Relaxed crystal structures

CoSc3O6 (R3), relaxed in r2SCAN+rVV10:
{"group": "R3", "cell": {"a": 5.182, "c": 13.807}, "sites": [["Co", "3a", 0, 0, 0.348], ["Sc", "3a", 0, 0, 0.1415], ["Sc", "3a", 0, 0, 0.6499], ["Sc", "3a", 0, 0, 0.8606], ["O", "9b", 0.2944, 0.0139, 0.2599], ["O", "9b", 0.0398, 0.6981, 0.4212]]}

ScRhO3 (R-3), relaxed in r2SCAN+rVV10:
{"group": "R-3", "cell": {"a": 5.288, "c": 13.689}, "sites": [["Rh", "6c", 0, 0, 0.3427], ["Sc", "6c", 0, 0, 0.1408], ["O", "18f", 0.3005, -0.0057, 0.252]]}

Sc3RhO6 (C2/m), relaxed in r2SCAN+rVV10:
{"group": "C2/m", "cell": {"a": 5.534, "b": 9.466, "c": 4.835, "beta": 112.75}, "sites": [["Rh", "2b", 0, 0.5, 0], ["Sc", "2c", 0, 0, 0.5], ["Sc", "4h", 0, 0.6714, 0.5], ["O", "4i", 0.2774, 0, 0.2613], ["O", "8j", 0.2441, 0.3432, 0.2665]]}

Sc3RhO6 (R-3), relaxed in r2SCAN+rVV10:
{"group": "R-3", "cell": {"a": 5.398, "c": 13.745}, "sites": [["Sc", "3a", 0, 0, 0], ["Rh", "3b", 0, 0, 0.5], ["Sc", "6c", 0, 0, 0.2954], ["O", "18f", 0.3546, -0.0249, 0.258]]}
